Relaxed crystal structures

Sc4SiTe3 (P63/mmc), relaxed in r2SCAN+rVV10:
{"group": "P6_3/mmc", "cell": {"a": 4.067, "c": 26.97}, "sites": [["Si", "2a", 0, 0, 0], ["Sc", "4f", "1/3", "2/3", 0.0507], ["Sc", "4f", "1/3", "2/3", 0.1857], ["Te", "4f", "1/3", "2/3", 0.6213], ["Te", "2b", 0, 0, 0.25]]}

Sc5SiTe4 (R-3m), relaxed in r2SCAN+rVV10:
{"group": "R-3m", "cell": {"a": 4.071, "c": 50.945}, "sites": [["Sc", "3a", 0, 0, 0], ["Sc", "6c", 0, 0, 0.0685], ["Sc", "6c", 0, 0, 0.1399], ["Si", "3b", 0, 0, 0.5], ["Te", "6c", 0, 0, 0.3674], ["Te", "6c", 0, 0, 0.2309]]}
